Relaxed crystal structures

Pb31CrSe32 (Fmm2), relaxed in r2SCAN+rVV10:
{"group": "Fmm2", "cell": {"a": 17.302, "b": 24.515, "c": 17.305}, "sites": [["Pb", "4a", 0, 0, 0], ["Pb", "4a", 0, 0, 0.2504], ["Pb", "4a", 0, 0, 0.5037], ["Pb", "8b", 0.25, 0.25, 0.0009], ["Pb", "8b", 0.25, 0.25, 0.2508], ["Pb", "8c", 0, 0.2474, 0.7509], ["Pb", "8c", 0, 0.2497, 0.5013], ["Pb", "8d", 0.2428, 0, 0.993], ["Pb", "8d", 0.2481, 0, 0.7491], ["Pb", "16e", 0.1238, 0.1236, 0.6272], ["Pb", "16e", 0.1235, 0.1253, 0.8746], ["Pb", "16e", 0.1249, 0.125, 0.3758], ["Pb", "16e", 0.1249, 0.1257, 0.1261], ["Cr", "4a", 0, 0, 0.7505], ["Se", "8c", 0, 0.1206, 0.7517], ["Se", "8c", 0, 0.125, 0.0013], ["Se", "8c", 0, 0.1253, 0.2513], ["Se", "8c", 0, 0.1248, 0.5014], ["Se", "8d", 0.1096, 0, 0.6419], ["Se", "8d", 0.1139, 0, 0.8654], ["Se", "8d", 0.1259, 0, 0.1251], ["Se", "8d", 0.1265, 0, 0.3774], ["Se", "16e", 0.125, 0.2495, 0.6264], ["Se", "16e", 0.125, 0.2499, 0.8763], ["Se", "16e", 0.25, 0.1239, 0.0013], ["Se", "16e", 0.2499, 0.1249, 0.7514]]}

PbSe (Fm-3m), no spin, relaxed in r2SCAN+rVV10:
{"group": "Fm-3m", "cell": {"a": 6.14}, "sites": [["Pb", "4a", 0, 0, 0], ["Se", "4b", 0.5, 0.5, 0.5]]}

Pb31OsSe32 (Fmm2), relaxed in r2SCAN+rVV10:
{"group": "Fmm2", "cell": {"a": 17.307, "b": 24.439, "c": 17.306}, "sites": [["Pb", "4a", 0, 0, 0], ["Pb", "4a", 0, 0, 0.2497], ["Pb", "4a", 0, 0, 0.5054], ["Pb", "8b", 0.25, 0.25, 0.0006], ["Pb", "8b", 0.25, 0.25, 0.2506], ["Pb", "8c", 0, 0.2477, 0.2503], ["Pb", "8c", 0, 0.2496, 0.5014], ["Pb", "8d", 0.2355, 0, 0.9844], ["Pb", "8d", 0.2476, 0, 0.7479], ["Pb", "16e", 0.1232, 0.1223, 0.6276], ["Pb", "16e", 0.1227, 0.1253, 0.8735], ["Pb", "16e", 0.1261, 0.1247, 0.3769], ["Pb", "16e", 0.1259, 0.1257, 0.1249], ["Os", "4a", 0, 0, 0.7527], ["Se", "8c", 0, 0.1051, 0.7527], ["Se", "8c", 0, 0.125, 0.0018], ["Se", "8c", 0, 0.1248, 0.5018], ["Se", "8c", 0, 0.1269, 0.2518], ["Se", "8d", 0.1024, 0, 0.6502], ["Se", "8d", 0.1101, 0, 0.8629], ["Se", "8d", 0.1254, 0, 0.126], ["Se", "8d", 0.1275, 0, 0.3784], ["Se", "16e", 0.1243, 0.2493, 0.6274], ["Se", "16e", 0.1249, 0.25, 0.3766], ["Se", "16e", 0.2497, 0.1232, 0.0016], ["Se", "16e", 0.25, 0.1249, 0.2519]]}

Pb31WSe32 (Fmm2), relaxed in r2SCAN+rVV10:
{"group": "Fmm2", "cell": {"a": 17.319, "b": 24.477, "c": 17.321}, "sites": [["Pb", "4a", 0, 0, 0], ["Pb", "4a", 0, 0, 0.2498], ["Pb", "4a", 0, 0, 0.5024], ["Pb", "8b", 0.25, 0.25, 0.0001], ["Pb", "8b", 0.25, 0.25, 0.25], ["Pb", "8c", 0, 0.2478, 0.25], ["Pb", "8c", 0, 0.2498, 0.5005], ["Pb", "8d", 0.2409, 0, 0.9902], ["Pb", "8d", 0.2489, 0, 0.7484], ["Pb", "16e", 0.1241, 0.124, 0.6262], ["Pb", "16e", 0.1237, 0.1257, 0.874], ["Pb", "16e", 0.1255, 0.1251, 0.3758], ["Pb", "16e", 0.1256, 0.1257, 0.1247], ["W", "4a", 0, 0, 0.7503], ["Se", "8c", 0, 0.1088, 0.7511], ["Se", "8c", 0, 0.1249, 0.0004], ["Se", "8c", 0, 0.1247, 0.5006], ["Se", "8c", 0, 0.1268, 0.2504], ["Se", "8d", 0.1084, 0, 0.6426], ["Se", "8d", 0.1124, 0, 0.8633], ["Se", "8d", 0.1258, 0, 0.1245], ["Se", "8d", 0.1263, 0, 0.3765], ["Se", "16e", 0.1247, 0.2493, 0.6258], ["Se", "16e", 0.1247, 0.2498, 0.8752], ["Se", "16e", 0.25, 0.1235, 0.0004], ["Se", "16e", 0.2499, 0.1248, 0.7505]]}

Pb31TcSe32 (I4/mmm), relaxed in r2SCAN+rVV10:
{"group": "I4/mmm", "cell": {"a": 12.25, "c": 24.484}, "sites": [["Pb", "2a", 0, 0, 0], ["Pb", "4c", 0, 0.5, 0], ["Pb", "4d", 0, 0.5, 0.25], ["Pb", "4e", 0, 0, 0.2516], ["Pb", "8f", 0.25, 0.25, 0.25], ["Pb", "8h", 0.2512, 0.2512, 0], ["Pb", "16n", 0, 0.2488, 0.3761], ["Pb", "16n", 0, 0.2503, 0.1252], ["Tc", "2b", 0, 0, 0.5], ["Se", "4e", 0, 0, 0.1269], ["Se", "4e", 0, 0, 0.3858], ["Se", "8g", 0, 0.5, 0.1246], ["Se", "8i", 0.2503, 0, 0], ["Se", "8j", 0.2639, 0.5, 0], ["Se", "16m", 0.25, 0.25, 0.125], ["Se", "16n", 0, 0.2496, 0.2504]]}

Pb31RuSe32 (Fmm2), relaxed in r2SCAN+rVV10:
{"group": "Fmm2", "cell": {"a": 17.305, "b": 24.439, "c": 17.307}, "sites": [["Pb", "4a", 0, 0, 0], ["Pb", "4a", 0, 0, 0.25], ["Pb", "4a", 0, 0, 0.5056], ["Pb", "8b", 0.25, 0.25, 0.0006], ["Pb", "8b", 0.25, 0.25, 0.2508], ["Pb", "8c", 0, 0.2486, 0.2505], ["Pb", "8c", 0, 0.2496, 0.5015], ["Pb", "8d", 0.2379, 0, 0.9874], ["Pb", "8d", 0.2472, 0, 0.7483], ["Pb", "16e", 0.1231, 0.1222, 0.6278], ["Pb", "16e", 0.1226, 0.125, 0.8736], ["Pb", "16e", 0.126, 0.1247, 0.3769], ["Pb", "16e", 0.1259, 0.1257, 0.1251], ["Ru", "4a", 0, 0, 0.7522], ["Se", "8c", 0, 0.1064, 0.7526], ["Se", "8c", 0, 0.125, 0.0019], ["Se", "8c", 0, 0.1248, 0.5019], ["Se", "8c", 0, 0.1271, 0.2519], ["Se", "8d", 0.1031, 0, 0.6494], ["Se", "8d", 0.1139, 0, 0.8664], ["Se", "8d", 0.125, 0, 0.1263], ["Se", "8d", 0.1271, 0, 0.378], ["Se", "16e", 0.1243, 0.2493, 0.6275], ["Se", "16e", 0.1249, 0.25, 0.3767], ["Se", "16e", 0.2496, 0.1236, 0.0016], ["Se", "16e", 0.25, 0.1249, 0.2519]]}

Pb31MoSe32 (I4/mmm), relaxed in r2SCAN+rVV10:
{"group": "I4/mmm", "cell": {"a": 12.246, "c": 24.474}, "sites": [["Pb", "2a", 0, 0, 0], ["Pb", "4c", 0, 0.5, 0], ["Pb", "4d", 0, 0.5, 0.25], ["Pb", "4e", 0, 0, 0.2485], ["Pb", "8f", 0.25, 0.25, 0.25], ["Pb", "8h", 0.2514, 0.2514, 0], ["Pb", "16n", 0, 0.2482, 0.3759], ["Pb", "16n", 0, 0.2511, 0.1253], ["Mo", "2b", 0, 0, 0.5], ["Se", "4e", 0, 0, 0.1269], ["Se", "4e", 0, 0, 0.3896], ["Se", "8g", 0, 0.5, 0.1241], ["Se", "8i", 0.2509, 0, 0], ["Se", "8j", 0.2744, 0.5, 0], ["Se", "16m", 0.25, 0.25, 0.1249], ["Se", "16n", 0, 0.2494, 0.2504]]}

Pb31FeSe32 (Fmm2), relaxed in r2SCAN+rVV10:
{"group": "Fmm2", "cell": {"a": 17.342, "b": 24.451, "c": 17.355}, "sites": [["Pb", "4a", 0, 0, 0], ["Pb", "4a", 0, 0, 0.2509], ["Pb", "4a", 0, 0, 0.5022], ["Pb", "8b", 0.25, 0.25, 0.0007], ["Pb", "8b", 0.25, 0.25, 0.2499], ["Pb", "8c", 0, 0.2487, 0.2503], ["Pb", "8c", 0, 0.2498, 0.5002], ["Pb", "8d", 0.2481, 0, 0.5029], ["Pb", "8d", 0.2482, 0, 0.7503], ["Pb", "16e", 0.1237, 0.1225, 0.6266], ["Pb", "16e", 0.124, 0.1236, 0.8742], ["Pb", "16e", 0.1259, 0.1252, 0.1243], ["Pb", "16e", 0.1259, 0.125, 0.376], ["Fe", "4a", 0, 0, 0.778], ["Se", "8c", 0, 0.1038, 0.7495], ["Se", "8c", 0, 0.1249, 0.499], ["Se", "8c", 0, 0.125, 0.9989], ["Se", "8c", 0, 0.1279, 0.2492], ["Se", "8d", 0.1181, 0, 0.8664], ["Se", "8d", 0.1243, 0, 0.1241], ["Se", "8d", 0.1244, 0, 0.3733], ["Se", "8d", 0.1277, 0, 0.6216], ["Se", "16e", 0.1245, 0.2496, 0.8737], ["Se", "16e", 0.1248, 0.2495, 0.6244], ["Se", "16e", 0.2499, 0.125, 0.249], ["Se", "16e", 0.25, 0.1249, 0.4992]]}
